Relaxed structures from a DFT study of the aqueous cleavage of the Si-Si bond of Si(SiH3)(OH)2-SiH3 (a cluster model of silicon) by H2F3⁻; 3 further explicit waters

They can include metastable forms and fragments. Learned potentials proposed many of the starting structures.

The reactants' complex (3 F, 16 H, 5 O and 3 Si atoms, charge -1, singlet), relaxed in B3LYP-D4 in a continuum of water:
27
pbc="F F F"
O 0.763 1.12 -0.055
Si 0.907 0.14 1.282
O -0.457 -0.75 1.54
Si 1.157 1.452 3.222
Si 2.777 -1.216 0.82
F -2.267 0.942 -2.338
F 0.296 -2.244 -2.5
F -3.41 -0.815 -1.368
O -1.418 2.599 -0.423
O 0.234 0.142 -2.545
O -1.416 -2.384 -0.337
H -0.028 1.732 -0.104
H -0.78 -1.379 0.831
H 2.374 2.303 3.121
H 1.29 0.599 4.435
H -0.02 2.346 3.409
H 3.994 -0.384 0.618
H 2.562 -2.032 -0.405
H 3.035 -2.14 1.957
H -2.039 2.565 0.32
H -2.9 -0.007 -1.817
H -1.819 2.026 -1.123
H 0.277 -1.195 -2.53
H -0.718 0.429 -2.556
H 0.562 0.466 -1.669
H -0.784 -2.439 -1.084
H -2.174 -1.876 -0.7

The products' complex (3 F, 16 H, 5 O and 3 Si atoms, charge -1, singlet), relaxed in B3LYP-D4 in a continuum of water:
27
pbc="F F F"
O 1.486 -0.426 -0.747
Si 0.946 -1.877 -0.264
O -0.342 -1.852 0.728
Si 2.679 -3.066 0.755
Si 1.471 1.479 2.041
F 0.488 -2.69 -1.611
F -2.876 1.412 1.043
F -2.567 -0.687 0.123
O -1.162 3.119 -0.209
O -2.111 -0.434 -2.487
O -0.041 1.309 -1.978
H -2.369 -0.555 -1.541
H -1.195 -1.388 0.494
H 2.255 -4.466 1.015
H 3.873 -3.087 -0.128
H 3.049 -2.431 2.046
H 2.003 2.236 0.884
H 1.497 2.358 3.24
H 2.319 0.292 2.302
H -2.739 0.455 0.631
H -1.806 2.554 0.273
H -1.704 3.773 -0.676
H 0.077 1.059 1.784
H -0.81 0.747 -2.244
H -2.896 -0.069 -2.921
H 0.894 0.258 -1.197
H -0.42 1.977 -1.358

An intermediate (3 F, 16 H, 5 O and 3 Si atoms, charge -1, singlet), relaxed in B3LYP-D4 in a continuum of water:
27
pbc="F F F"
O -1.302 0.633 0.559
Si -0.711 -0.937 1.164
O 0.739 -0.223 1.738
Si -2.425 -1.26 2.753
Si -0.814 -1.926 -0.972
F 0.421 1.065 -3.302
F 1.471 3.339 -0.228
F -0.059 -2.547 1.701
O 2.542 -0.07 -2.085
O -0.58 2.149 -1.453
O 2.397 1.227 0.256
H -1.448 1.3 1.248
H 1.304 -0.871 2.188
H -3.369 -2.326 2.302
H -1.896 -1.711 4.075
H -3.262 -0.051 3.02
H -1.644 -3.166 -0.926
H 0.543 -2.36 -1.423
H -1.379 -1.084 -2.065
H 1.776 0.287 -2.593
H 0.129 2.7 -1.041
H 2.337 -1.009 -1.955
H 2.472 0.727 -0.607
H -0.855 1.507 -0.724
H -0.05 1.543 -2.456
H 1.75 0.705 0.815
H 1.914 2.358 0.011

An intermediate (3 F, 16 H, 5 O and 3 Si atoms, charge -1, singlet), relaxed in B3LYP-D4 in a continuum of water:
27
pbc="F F F"
O -1.268 0.743 0.114
Si -1.442 -0.422 -1.033
O -0.028 -1.011 -1.567
Si -2.739 0.237 -2.861
Si 1.177 2.873 -0.801
F -0.417 -2.4 3.211
F -2.244 -1.582 -0.221
F 1.064 -3.38 1.773
O -0.418 0.209 2.725
O 1.946 -1.572 0.16
O 1.749 0.671 1.472
H -0.508 1.375 -0.008
H 0.72 -1.235 -0.947
H -4.063 0.716 -2.388
H -2.938 -0.903 -3.792
H -2.052 1.34 -3.579
H 2.41 2.758 -1.677
H 1.306 4.32 -0.369
H 0.13 3.033 -1.889
H -0.454 -0.76 2.925
H 0.305 -2.888 2.511
H 0.901 0.493 2.048
H -0.973 0.33 1.925
H 1.654 -2.311 0.769
H 2.806 -1.831 -0.206
H 1.468 1.391 0.748
H 1.909 -0.192 0.959
